Relaxed structures from a DFT study of interstitial H in amorphous In-Ga oxide (In:Ga = 1:5)

They can include metastable forms and reference structures, such as a clean host or a free molecule. Learned potentials proposed many of the starting structures, and made any amorphous part.

A periodic cell (Ga60HIn12O108, charge -1), relaxed in r2SCAN:
181
Lattice="12.9771 0 0 0 12.9771 0 0 0 12.9771" pbc="T T T"
Ga 7.888 1.977 0.002
O 6.5 3.24 0.084
O 4.18 4.394 0.125
Ga 11.464 7.202 0.127
Ga 2.622 8.212 0.115
Ga 8.335 9.334 0.077
O 12.332 10.127 0.088
H 12.77 12.897 0.065
O 11.266 5.274 0.151
O 12.031 2.406 0.333
Ga 12.873 4.103 0.443
In 10.738 11.438 0.383
Ga 4.986 5.962 0.648
O 1.596 3.151 0.663
O 8.39 5.667 0.731
O 2.367 12.67 0.693
O 9.45 2.715 0.874
Ga 2.493 4.88 0.94
O 3.266 6.67 0.877
O 10.023 8.044 0.881
O 5.054 12.172 0.938
Ga 9.8 4.528 1.094
O 4.072 1.714 1.164
In 7.277 12.02 1.189
O 7.525 8.14 1.366
O 12.678 7.713 1.507
O 1.955 9.327 1.485
O 8.993 10.604 1.51
Ga 5.642 2.55 1.578
Ga 10.918 1.697 1.667
O 4.743 9.449 1.669
O 7.012 1.25 1.826
Ga 0.029 9.617 1.806
Ga 2.552 2.354 1.98
Ga 8.98 6.998 2.012
O 10.898 12.853 1.962
O 12.937 4.754 2.221
O 5.608 6.411 2.297
Ga 5.998 8.282 2.312
O 0.381 11.461 2.41
Ga 1.887 12.422 2.416
O 3.117 4.044 2.591
Ga 3.248 9.689 2.723
O 9.851 5.376 2.775
Ga 0.093 6.52 2.819
Ga 4.9 12.309 2.792
O 11.36 10.126 2.937
O 6.192 3.608 2.962
Ga 9.557 9.758 3.095
O 6.544 11.505 3.082
O 1.852 1.149 3.243
O 3.282 11.471 3.232
O 11.662 2.226 3.26
O 1.909 6.343 3.262
Ga 11.803 11.936 3.417
O 9.137 8.008 3.601
Ga 5.866 5.222 3.717
O 4.976 0.846 3.781
O 9.034 2.592 3.822
In 7.115 1.885 3.902
O 0.755 8.717 4
In 12.455 3.973 4.115
O 6.304 8.549 4.081
Ga 2.68 4.886 4.217
O 3.597 8.637 4.193
O 12.275 6.094 4.446
O 7.424 5.879 4.51
Ga 2.108 7.624 4.579
O 8.884 10.625 4.591
Ga 10.428 1.756 4.713
In 9.198 4.658 4.669
O 10.853 12.922 4.731
O 1.442 3.598 4.814
O 4.42 5.222 4.832
Ga 7.751 7.682 4.837
Ga 7.264 11.508 4.796
Ga 1.596 1.748 5.031
O 12.868 11.476 5.026
O 7.574 0.315 5.199
Ga 12.937 9.688 5.312
Ga 5.009 9.085 5.414
O 10.938 3.515 5.49
Ga 4.771 1.094 5.573
O 5.843 2.574 5.573
O 5.868 10.724 5.681
O 2.296 6.306 5.847
O 0.068 1.324 5.93
Ga 11.68 6.849 6.025
O 11.47 8.708 5.973
O 2.997 1.314 6.115
O 8.383 3.673 6.3
Ga 11.878 12.49 6.269
O 8.138 8.466 6.401
O 10.115 5.982 6.451
O 5.486 7.693 6.575
O 3.704 9.95 6.595
In 9.395 10.041 6.593
O 9.948 1.373 6.667
In 4.336 6.019 6.816
Ga 8.304 0.574 6.924
O 0.902 9.64 6.949
O 5.003 0.029 7.036
Ga 6.769 3.219 6.995
Ga 10.068 3.167 7.203
O 11.032 11.043 7.182
O 8.14 11.758 7.202
Ga 4.849 11.215 7.322
O 12.804 6.5 7.434
O 5.742 4.587 7.742
Ga 1.558 6.061 7.711
Ga 0.086 1.654 7.772
Ga 2.514 9.275 7.759
O 2.999 4.782 7.929
Ga 3.327 0.78 7.985
O 7.328 1.741 8.028
O 12.454 12.912 8.006
O 11.868 3.018 8.126
In 6.887 8.377 8.131
In 12.133 9.535 8.118
O 2.687 7.468 8.162
Ga 9.802 6.069 8.293
O 5.943 10.308 8.504
O 1.738 1.765 8.589
O 8.131 6.696 8.573
O 4.517 1.992 8.738
O 9.29 4.067 8.651
O 3.296 12.034 8.667
O 10.772 7.971 8.781
O 8.559 9.691 8.88
Ga 7.526 11.222 8.863
Ga 4.052 3.743 9.054
In 6.755 5.452 9.423
O 5.68 7.278 9.501
O 9.808 12.746 9.544
O 11.146 5.559 9.592
O 0.38 8.611 9.551
O 2.954 9.502 9.56
Ga 11.59 12.449 9.607
O 0.96 6.077 9.718
Ga 12.241 7.045 9.703
Ga 11.871 3.892 9.75
In 6.291 1.3 9.861
Ga 2.089 7.828 10.067
O 11.72 10.581 10.067
O 7.215 12.417 10.168
O 5.501 4.011 10.265
Ga 2.939 11.197 10.286
Ga 1.599 2.126 10.433
Ga 8.988 3.51 10.393
In 9.887 9.091 10.419
O 12.68 0.827 10.505
O 2.94 3.564 10.619
O 0.401 3.553 10.749
O 10.68 3.024 10.886
O 8.19 5.089 10.938
O 3.22 6.527 10.892
O 7.954 2.155 11.001
Ga 1.833 5.046 10.996
Ga 4.807 7.466 11.057
O 1.261 11.185 11.135
Ga 8.921 12.539 11.139
Ga 0.057 9.669 11.305
O 2.333 0.803 11.43
O 11.618 7.905 11.396
O 5.04 1.443 11.587
O 8.394 8.089 11.599
O 4.115 11.597 11.648
Ga 11.526 1.599 11.714
O 1.382 8.37 11.8
O 9.381 10.63 11.839
Ga 4.987 3.276 11.87
O 10.526 0.144 12.129
Ga 7.874 6.431 12.146
O 5.984 6.549 12.218
O 4.189 8.83 12.152
Ga 1.075 12.664 12.247
Ga 3.925 0.304 12.647
O 8.046 0.171 12.682
O 1.12 5.408 12.682
O 6.794 10.39 12.841
Ga 4.979 10.426 12.858

A periodic cell (Ga60HIn12O108, charge -1), relaxed in HSE06:
181
Lattice="12.9771 0 0 0 12.9771 0 0 0 12.9771" pbc="T T T"
O 6.513 3.223 0.099
O 4.195 4.397 0.108
Ga 2.622 8.213 0.111
Ga 8.331 9.341 0.092
O 12.319 10.133 0.081
H 12.754 12.879 0.088
O 11.264 5.27 0.184
Ga 11.453 7.194 0.154
O 12.027 2.408 0.317
In 10.743 11.45 0.394
Ga 12.874 4.096 0.455
Ga 4.976 5.969 0.646
O 1.596 3.141 0.659
O 8.398 5.676 0.725
O 2.331 12.733 0.662
O 9.45 2.715 0.885
Ga 2.501 4.857 0.913
O 3.254 6.66 0.859
O 10.021 8.043 0.907
O 5.038 12.173 0.93
Ga 9.791 4.527 1.111
O 4.084 1.714 1.161
In 7.262 12.021 1.186
O 7.523 8.146 1.38
O 12.676 7.713 1.521
O 1.953 9.314 1.491
O 8.988 10.617 1.511
Ga 10.929 1.683 1.647
Ga 5.657 2.527 1.586
O 4.739 9.441 1.668
Ga 0.024 9.62 1.789
O 7.019 1.234 1.85
Ga 2.558 2.343 1.965
Ga 8.972 6.999 2.021
O 10.916 12.846 1.978
O 12.955 4.754 2.223
O 5.603 6.412 2.292
Ga 5.995 8.283 2.319
O 0.387 11.446 2.421
Ga 1.874 12.43 2.377
O 3.115 4.037 2.568
Ga 3.248 9.695 2.718
O 9.816 5.374 2.787
Ga 0.111 6.519 2.825
Ga 4.889 12.322 2.779
O 11.353 10.128 2.924
O 6.189 3.595 2.965
Ga 9.555 9.761 3.089
O 6.524 11.504 3.067
O 1.856 1.148 3.231
O 11.635 2.245 3.245
O 3.271 11.482 3.191
O 1.92 6.339 3.272
Ga 11.808 11.922 3.425
O 9.124 8.02 3.603
Ga 5.88 5.218 3.701
O 4.975 0.841 3.784
In 7.117 1.877 3.906
O 9.017 2.597 3.856
O 0.764 8.69 4.034
In 12.457 3.967 4.106
O 6.296 8.535 4.089
Ga 2.689 4.872 4.191
O 3.597 8.661 4.197
O 12.27 6.075 4.429
O 7.424 5.882 4.511
Ga 2.134 7.619 4.581
O 8.874 10.631 4.585
Ga 10.426 1.759 4.712
In 9.196 4.656 4.682
O 10.877 12.931 4.739
O 1.444 3.594 4.789
O 4.428 5.198 4.81
Ga 7.751 7.686 4.841
Ga 7.247 11.502 4.772
Ga 1.612 1.747 5.021
O 12.853 11.447 5.029
O 7.556 0.299 5.197
Ga 12.952 9.668 5.335
Ga 5.009 9.081 5.425
O 10.943 3.511 5.484
Ga 4.777 1.099 5.57
O 5.865 2.564 5.575
O 5.87 10.717 5.679
O 0.101 1.301 5.927
O 2.339 6.319 5.853
Ga 11.7 6.822 6.017
O 11.498 8.679 5.994
O 3.012 1.338 6.111
O 8.387 3.701 6.319
Ga 11.882 12.462 6.27
O 8.132 8.489 6.398
O 10.128 5.978 6.45
O 5.477 7.685 6.587
O 3.708 9.95 6.606
In 9.371 10.071 6.589
O 9.918 1.383 6.655
In 4.356 5.994 6.776
Ga 8.285 0.577 6.914
O 4.992 0.024 7.023
Ga 6.78 3.218 6.996
O 0.894 9.666 6.98
Ga 10.071 3.166 7.198
O 11.033 11.009 7.181
O 8.152 11.768 7.225
Ga 4.854 11.214 7.32
O 12.828 6.459 7.403
O 5.745 4.578 7.749
Ga 1.579 6.077 7.707
Ga 0.09 1.64 7.757
Ga 2.508 9.295 7.769
O 3.028 4.811 7.932
Ga 3.342 0.784 7.979
O 7.317 1.737 8.026
O 12.419 12.917 8.002
O 11.87 2.994 8.115
In 6.896 8.374 8.13
In 12.114 9.484 8.112
O 2.662 7.497 8.18
Ga 9.817 6.073 8.29
O 8.131 6.681 8.536
O 5.955 10.303 8.489
O 1.735 1.744 8.582
O 4.522 1.996 8.747
O 9.312 4.065 8.652
O 3.307 12.045 8.669
O 10.767 7.948 8.814
O 8.555 9.685 8.899
Ga 7.527 11.216 8.872
Ga 4.096 3.762 9.036
In 6.767 5.465 9.417
O 5.719 7.292 9.528
O 11.163 5.544 9.582
O 0.355 8.607 9.57
O 2.934 9.523 9.567
Ga 11.582 12.413 9.6
O 9.812 12.73 9.6
Ga 11.881 3.876 9.729
O 0.955 6.092 9.724
Ga 12.229 7.039 9.767
In 6.303 1.302 9.87
Ga 2.077 7.845 10.064
O 11.705 10.554 10.063
O 7.212 12.423 10.158
O 5.522 4.03 10.268
Ga 2.931 11.214 10.284
Ga 1.677 2.179 10.404
Ga 9.003 3.529 10.392
In 9.886 9.098 10.432
O 12.645 0.723 10.564
O 2.959 3.608 10.586
O 0.419 3.533 10.703
O 10.692 3.013 10.87
O 8.2 5.112 10.926
O 3.216 6.555 10.892
O 7.953 2.188 10.999
Ga 1.838 5.066 10.98
Ga 4.809 7.473 11.061
O 1.251 11.204 11.124
Ga 8.904 12.524 11.171
Ga 0.063 9.687 11.301
O 2.328 0.826 11.4
O 11.598 7.883 11.423
O 5.03 1.459 11.573
O 8.41 8.099 11.621
Ga 11.5 1.579 11.711
O 4.101 11.603 11.65
O 1.381 8.389 11.802
Ga 5.03 3.285 11.871
O 9.384 10.64 11.855
Ga 7.872 6.44 12.147
O 10.439 0.203 12.233
O 5.984 6.562 12.229
O 4.189 8.835 12.156
Ga 1.029 12.716 12.185
Ga 3.912 0.313 12.635
O 7.952 0.177 12.655
O 1.122 5.381 12.667
Ga 4.975 10.433 12.855
O 6.789 10.39 12.852
Ga 7.906 1.979 12.969

A periodic cell (Ga60In12O108), relaxed in r2SCAN:
180
Lattice="12.9771 0 0 0 12.9771 0 0 0 12.9771" pbc="T T T"
Ga 7.87 1.976 0.015
O 6.491 3.242 0.113
O 4.175 4.377 0.136
Ga 11.438 7.15 0.139
Ga 2.613 8.201 0.103
Ga 8.27 9.334 0.079
O 12.366 10.217 0.073
O 11.244 5.224 0.152
O 12.051 2.327 0.366
Ga 12.863 4.058 0.437
In 10.672 11.376 0.479
O 2.036 12.83 0.55
O 1.595 3.148 0.616
Ga 4.979 5.947 0.656
O 8.369 5.65 0.764
O 9.441 2.695 0.891
Ga 2.474 4.881 0.945
O 3.257 6.659 0.857
O 10.008 8.017 0.884
O 4.928 12.171 0.921
Ga 9.778 4.507 1.13
O 4.015 1.666 1.159
In 7.203 12.023 1.203
O 7.495 8.127 1.361
O 12.665 7.702 1.49
O 1.935 9.329 1.454
O 8.914 10.591 1.538
Ga 5.588 2.531 1.576
Ga 10.889 1.652 1.689
O 4.712 9.44 1.66
O 6.964 1.236 1.847
Ga 0.012 9.603 1.797
Ga 2.499 2.346 1.962
Ga 8.96 6.99 2.026
O 10.912 12.816 2.029
O 12.927 4.728 2.208
O 5.582 6.409 2.306
Ga 5.968 8.276 2.313
Ga 1.775 12.441 2.315
O 0.33 11.416 2.442
O 3.079 4.021 2.587
Ga 3.214 9.707 2.702
O 9.847 5.368 2.797
Ga 0.079 6.5 2.8
Ga 4.82 12.362 2.777
O 11.3 10.111 2.913
O 6.145 3.599 2.954
Ga 9.505 9.744 3.116
O 3.19 11.514 3.12
O 6.445 11.513 3.077
O 1.789 1.136 3.207
O 1.897 6.321 3.228
O 11.629 2.2 3.281
Ga 11.764 11.899 3.478
O 9.099 7.997 3.614
Ga 5.843 5.211 3.72
O 4.921 0.883 3.773
In 7.09 1.899 3.902
O 9.012 2.588 3.851
O 0.733 8.702 3.969
In 12.422 3.958 4.104
O 6.289 8.558 4.076
Ga 2.648 4.864 4.219
O 3.57 8.66 4.174
O 12.263 6.079 4.428
O 7.397 5.87 4.522
Ga 2.099 7.61 4.535
O 8.845 10.646 4.595
Ga 10.403 1.738 4.742
In 9.185 4.66 4.692
O 1.406 3.566 4.808
O 4.391 5.213 4.827
Ga 7.216 11.517 4.768
O 10.827 12.9 4.8
Ga 7.716 7.673 4.857
Ga 1.571 1.714 5.011
O 12.825 11.44 5.066
O 7.529 0.314 5.2
Ga 12.943 9.653 5.308
Ga 4.995 9.088 5.4
O 10.929 3.497 5.51
Ga 4.749 1.115 5.568
O 5.827 2.591 5.576
O 5.865 10.718 5.695
O 2.26 6.293 5.811
O 0.069 1.245 5.952
Ga 11.673 6.82 6.011
O 11.467 8.689 5.984
O 2.973 1.31 6.107
O 8.369 3.694 6.328
Ga 11.871 12.471 6.332
O 8.133 8.486 6.402
O 10.113 5.964 6.457
O 5.481 7.69 6.557
O 3.691 9.946 6.567
In 9.361 10.089 6.604
O 9.913 1.376 6.698
In 4.301 6.038 6.796
Ga 8.258 0.591 6.92
O 0.897 9.599 6.943
O 4.994 0.034 7.017
Ga 6.755 3.228 6.997
Ga 10.057 3.168 7.22
O 11.025 11.028 7.267
Ga 4.827 11.215 7.315
O 8.145 11.783 7.25
O 12.79 6.479 7.427
Ga 1.54 6.023 7.69
Ga 2.517 9.23 7.718
Ga 0.094 1.653 7.761
O 5.701 4.584 7.762
O 2.99 4.757 7.895
Ga 3.339 0.765 7.969
O 7.301 1.757 8.036
O 11.887 3.009 8.127
O 2.687 7.426 8.127
In 6.88 8.366 8.123
In 12.11 9.424 8.082
O 12.429 12.933 8.107
Ga 9.826 6.067 8.31
O 8.138 6.685 8.544
O 5.913 10.293 8.504
O 1.735 1.732 8.588
O 3.311 12 8.627
O 9.299 4.068 8.672
O 4.49 1.983 8.767
O 10.749 7.899 8.815
O 8.542 9.692 8.896
Ga 7.481 11.209 8.877
Ga 4.167 3.784 8.975
In 6.806 5.447 9.436
O 5.696 7.257 9.502
O 0.374 8.564 9.537
O 2.993 9.444 9.515
O 11.169 5.511 9.634
Ga 11.572 12.299 9.636
O 0.964 6.041 9.71
Ga 12.242 7.005 9.747
O 9.874 12.843 9.724
Ga 11.94 3.863 9.756
In 6.314 1.334 9.888
Ga 2.092 7.813 10.04
O 11.671 10.466 10.07
O 5.611 3.946 10.244
Ga 2.986 11.127 10.226
O 7.22 12.431 10.157
Ga 1.843 2.263 10.371
Ga 9.037 3.515 10.418
In 9.855 9.064 10.432
O 3.058 3.674 10.599
O 0.473 3.472 10.728
O 12.637 0.421 10.939
O 10.739 2.949 10.856
O 3.231 6.539 10.882
O 7.995 2.173 11.031
Ga 1.879 5.095 11.013
O 8.253 5.106 10.957
O 1.266 11.106 11.018
Ga 4.823 7.468 11.055
Ga 8.873 12.521 11.221
O 2.446 0.811 11.254
Ga 0.028 9.606 11.305
O 11.623 7.894 11.423
O 5.054 1.466 11.602
O 8.362 8.086 11.611
O 4.051 11.588 11.651
Ga 11.407 1.531 11.792
O 1.38 8.347 11.78
Ga 5.02 3.307 11.862
O 9.353 10.624 11.87
Ga 1.109 12.69 11.911
O 4.176 8.827 12.135
Ga 7.871 6.42 12.176
O 5.977 6.518 12.215
O 10.358 0.198 12.411
O 7.849 0.171 12.648
Ga 3.9 0.327 12.601
O 1.097 5.401 12.673
O 6.744 10.402 12.843
Ga 4.93 10.42 12.865

A periodic cell (Ga60HIn12O108, charge +1), relaxed in r2SCAN:
181
Lattice="12.9771 0 0 0 12.9771 0 0 0 12.9771" pbc="T T T"
O 6.388 3.251 0.044
Ga 11.431 7.214 0.147
Ga 2.641 8.2 0.116
Ga 8.308 9.354 0.106
O 12.337 10.001 0.121
O 4.107 4.364 0.16
O 11.226 5.295 0.174
O 11.775 2.374 0.429
Ga 12.761 4.025 0.496
In 10.829 11.401 0.471
Ga 4.958 5.924 0.648
O 1.479 3.1 0.703
O 8.339 5.717 0.722
O 2.184 12.711 0.711
O 9.281 2.819 0.854
O 3.255 6.661 0.907
O 9.985 8.064 0.903
O 5.022 12.193 0.873
Ga 2.43 4.865 0.981
Ga 9.744 4.577 1.064
In 7.314 12.084 1.146
O 4.001 1.671 1.17
O 7.469 8.181 1.359
O 12.645 7.663 1.537
O 1.951 9.308 1.492
O 8.977 10.6 1.495
Ga 5.56 2.564 1.554
O 4.745 9.478 1.645
O 6.955 1.244 1.702
Ga 10.533 1.705 1.849
Ga 0.036 9.539 1.846
Ga 2.478 2.306 1.98
Ga 8.909 7.02 2.007
O 10.787 12.836 2.036
O 12.812 4.689 2.285
O 5.615 6.379 2.296
Ga 5.942 8.261 2.305
O 0.304 11.43 2.392
Ga 1.808 12.388 2.453
O 3.069 3.981 2.607
Ga 3.253 9.706 2.701
Ga 4.876 12.352 2.721
O 9.755 5.367 2.791
Ga 0.029 6.462 2.835
O 6.278 3.59 2.915
O 11.318 10.082 2.949
H 12.726 1.635 3.008
O 6.522 11.537 3.007
Ga 9.515 9.732 3.08
O 3.265 11.497 3.192
O 1.695 1.136 3.267
O 11.912 2.109 3.25
O 1.85 6.258 3.266
O 9.327 2.055 3.427
Ga 11.754 11.868 3.451
O 9.069 7.997 3.615
O 4.991 0.867 3.732
Ga 5.898 5.186 3.715
In 7.231 1.883 3.799
O 0.722 8.663 3.98
O 6.258 8.603 4.059
In 12.505 3.98 4.224
Ga 2.693 4.844 4.239
O 3.572 8.642 4.169
O 12.194 6.076 4.478
Ga 2.11 7.586 4.529
O 7.389 5.914 4.585
O 8.852 10.641 4.564
Ga 7.218 11.499 4.71
Ga 10.411 1.621 4.842
In 9.294 4.936 4.781
O 4.438 5.181 4.815
O 10.923 12.849 4.824
O 1.461 3.562 4.895
Ga 7.664 7.739 4.858
O 12.926 11.427 5.028
O 7.566 0.307 5.144
Ga 1.607 1.71 5.11
Ga 12.962 9.642 5.32
O 10.892 3.425 5.395
Ga 4.971 9.116 5.406
Ga 4.844 1.088 5.538
O 5.925 2.562 5.486
O 5.867 10.744 5.678
O 2.318 6.299 5.835
O 0.088 1.256 6.025
O 11.467 8.707 5.989
O 3.058 1.277 6.092
O 8.434 3.543 6.055
Ga 11.714 6.873 6.072
Ga 11.995 12.418 6.329
O 8.134 8.506 6.414
O 10.152 5.959 6.491
O 5.487 7.719 6.547
O 3.679 9.977 6.575
In 9.38 10.094 6.56
O 9.893 1.346 6.704
In 4.37 6.014 6.79
Ga 8.196 0.597 6.879
Ga 6.812 3.279 6.897
O 5.074 0.052 7.036
O 0.891 9.607 6.965
Ga 10.059 3.149 7.199
O 11.026 11.036 7.207
Ga 4.809 11.248 7.31
O 8.189 11.81 7.293
O 12.824 6.478 7.459
O 5.843 4.648 7.649
Ga 1.588 6.064 7.72
Ga 2.515 9.265 7.751
Ga 0.068 1.63 7.883
O 3.025 4.79 7.924
Ga 3.334 0.803 7.964
O 7.321 1.811 7.989
O 11.825 3.012 8.122
In 6.869 8.369 8.131
In 12.114 9.521 8.13
O 12.45 12.871 8.11
O 2.708 7.469 8.168
Ga 9.796 6.087 8.344
O 5.881 10.311 8.508
O 1.771 1.812 8.581
O 9.2 4.05 8.595
O 8.124 6.706 8.572
O 3.296 12.054 8.638
O 4.511 2.018 8.706
O 10.756 7.939 8.785
O 8.528 9.707 8.934
Ga 7.442 11.188 8.856
Ga 3.974 3.729 9.083
In 6.748 5.433 9.405
O 5.67 7.263 9.493
O 11.131 5.529 9.59
O 0.348 8.611 9.573
O 2.921 9.517 9.552
O 0.975 6.108 9.74
Ga 12.239 7.017 9.712
In 6.274 1.41 9.824
Ga 11.862 3.859 9.782
Ga 11.88 12.438 9.839
Ga 2.082 7.826 10.07
O 11.674 10.575 10.071
O 7.37 12.499 10.109
O 5.481 3.981 10.221
Ga 2.883 11.212 10.255
O 12.8 1.098 10.404
Ga 8.997 3.515 10.393
In 9.875 9.057 10.431
Ga 1.548 2.124 10.453
O 10.343 0.258 10.56
O 0.43 3.639 10.732
O 2.949 3.552 10.695
O 10.671 3.035 10.937
O 8.196 5.105 10.919
O 3.205 6.522 10.924
O 7.907 2.178 11
O 1.153 11.23 11.047
Ga 1.793 5.058 11.053
Ga 4.798 7.449 11.053
Ga 8.846 12.416 11.217
Ga 0.034 9.623 11.326
O 11.586 7.889 11.399
O 2.288 0.792 11.464
O 5.016 1.421 11.56
O 8.363 8.134 11.615
O 4.029 11.582 11.646
Ga 11.477 1.484 11.727
Ga 4.86 3.275 11.829
O 1.402 8.383 11.802
O 9.454 10.7 11.848
Ga 7.839 6.449 12.12
O 5.956 6.511 12.211
O 4.215 8.825 12.153
Ga 0.987 12.652 12.253
O 12.141 12.788 12.501
Ga 3.85 0.303 12.611
O 8.545 0.244 12.847
O 1.06 5.375 12.753
Ga 4.983 10.442 12.832
O 6.825 10.507 12.753
Ga 7.821 2.036 12.939

A periodic cell (Ga60HIn12O108, charge +1), relaxed in HSE06:
181
Lattice="12.9771 0 0 0 12.9771 0 0 0 12.9771" pbc="T T T"
O 6.389 3.232 0.051
O 4.112 4.364 0.141
Ga 2.633 8.198 0.117
Ga 8.296 9.35 0.126
O 12.326 10.014 0.109
O 11.217 5.295 0.214
Ga 11.417 7.21 0.178
O 11.758 2.391 0.424
Ga 12.753 4.029 0.519
In 10.827 11.411 0.463
Ga 4.937 5.929 0.648
O 1.466 3.088 0.703
O 8.342 5.723 0.717
O 2.169 12.742 0.702
O 9.277 2.814 0.862
Ga 2.427 4.837 0.944
O 3.23 6.645 0.895
O 9.983 8.062 0.939
O 5.019 12.193 0.869
Ga 9.727 4.574 1.078
In 7.306 12.078 1.14
O 4.007 1.673 1.161
O 7.466 8.181 1.382
O 1.945 9.295 1.506
O 8.975 10.6 1.49
Ga 5.569 2.544 1.56
O 12.645 7.67 1.552
O 4.737 9.468 1.65
O 6.956 1.23 1.711
Ga 10.535 1.697 1.849
Ga 0.029 9.55 1.821
Ga 2.479 2.295 1.962
Ga 8.899 7.014 2.02
O 10.79 12.83 2.032
O 12.841 4.706 2.292
O 5.601 6.377 2.293
Ga 5.934 8.258 2.318
O 0.31 11.421 2.401
Ga 1.805 12.392 2.435
O 3.062 3.975 2.578
Ga 3.25 9.707 2.705
Ga 4.874 12.351 2.712
O 9.715 5.357 2.805
O 6.282 3.572 2.917
Ga 0.054 6.479 2.851
O 11.316 10.085 2.932
H 12.724 1.649 3.003
O 6.516 11.535 2.995
Ga 9.518 9.726 3.067
O 11.913 2.124 3.235
O 3.261 11.501 3.167
O 1.703 1.137 3.257
O 1.865 6.261 3.295
O 9.325 2.029 3.425
Ga 11.756 11.857 3.448
O 9.062 8.002 3.621
O 4.993 0.859 3.729
Ga 5.915 5.179 3.698
In 7.24 1.861 3.79
O 0.73 8.626 4.037
O 6.246 8.585 4.072
In 12.507 3.986 4.216
Ga 2.706 4.829 4.208
O 3.574 8.661 4.179
O 12.18 6.066 4.463
O 7.39 5.92 4.584
Ga 2.139 7.582 4.554
O 8.846 10.635 4.553
Ga 7.208 11.486 4.695
Ga 10.412 1.623 4.836
In 9.296 4.951 4.798
O 4.449 5.143 4.792
O 10.949 12.861 4.817
O 1.463 3.565 4.869
Ga 7.666 7.745 4.864
O 12.909 11.401 5.028
O 7.56 0.287 5.139
Ga 1.624 1.717 5.095
O 10.898 3.423 5.38
Ga 4.969 9.106 5.425
Ga 12.973 9.627 5.353
Ga 4.851 1.094 5.529
O 5.961 2.542 5.48
O 5.862 10.737 5.671
O 2.378 6.311 5.856
O 0.12 1.242 6.011
O 11.488 8.685 6.016
O 3.074 1.31 6.085
O 8.449 3.56 6.061
Ga 11.735 6.856 6.067
Ga 11.994 12.399 6.323
O 8.122 8.53 6.415
O 10.159 5.966 6.488
In 9.371 10.109 6.544
O 5.476 7.706 6.566
O 3.68 9.971 6.593
O 9.875 1.35 6.682
In 4.404 5.971 6.751
Ga 8.191 0.585 6.87
Ga 6.833 3.269 6.894
O 5.058 0.047 7.018
O 0.879 9.647 7.007
Ga 10.063 3.143 7.19
O 11.026 11.012 7.195
Ga 4.812 11.246 7.306
O 8.203 11.805 7.305
O 12.85 6.421 7.42
O 5.869 4.64 7.64
Ga 1.611 6.08 7.716
Ga 2.505 9.289 7.773
Ga 0.076 1.629 7.85
O 3.058 4.818 7.94
Ga 3.35 0.807 7.953
O 7.318 1.796 7.981
O 11.825 2.997 8.103
In 6.874 8.366 8.137
In 12.096 9.505 8.144
O 12.408 12.894 8.095
O 2.667 7.503 8.203
Ga 9.803 6.095 8.338
O 8.121 6.692 8.541
O 5.892 10.312 8.493
O 1.769 1.792 8.566
O 9.218 4.04 8.594
O 3.306 12.066 8.642
O 4.521 2.019 8.71
O 10.755 7.936 8.818
Ga 7.448 11.18 8.861
O 8.517 9.696 8.965
Ga 3.979 3.729 9.09
In 6.747 5.442 9.394
O 5.706 7.276 9.527
O 11.134 5.527 9.575
O 0.315 8.62 9.606
O 2.896 9.54 9.57
In 6.286 1.408 9.823
Ga 11.857 3.856 9.751
O 0.953 6.13 9.756
Ga 12.218 7.023 9.785
Ga 11.864 12.452 9.824
Ga 2.06 7.838 10.078
O 11.676 10.595 10.07
O 7.38 12.503 10.1
O 5.478 4.003 10.22
Ga 2.884 11.233 10.258
O 12.813 1.07 10.425
Ga 1.554 2.124 10.429
Ga 9.003 3.527 10.389
In 9.869 9.06 10.451
O 10.344 0.263 10.577
O 0.436 3.631 10.67
O 2.942 3.56 10.678
O 10.678 3.034 10.92
O 8.187 5.117 10.906
O 3.191 6.54 10.927
O 7.903 2.198 10.996
Ga 1.778 5.054 11.03
Ga 4.788 7.449 11.059
O 1.159 11.254 11.056
Ga 8.846 12.418 11.217
Ga 0.05 9.663 11.323
O 11.549 7.869 11.429
O 2.296 0.808 11.456
O 5.021 1.429 11.545
O 8.376 8.134 11.646
O 4.03 11.588 11.65
Ga 11.483 1.49 11.726
Ga 4.883 3.277 11.825
O 1.393 8.403 11.812
O 9.456 10.713 11.851
Ga 7.827 6.449 12.12
O 5.947 6.524 12.228
O 4.208 8.825 12.163
Ga 0.977 12.689 12.237
O 12.139 12.81 12.532
Ga 3.851 0.31 12.601
O 1.052 5.344 12.732
O 8.512 0.242 12.839
Ga 4.977 10.441 12.834
O 6.818 10.501 12.766
Ga 7.826 2.034 12.934
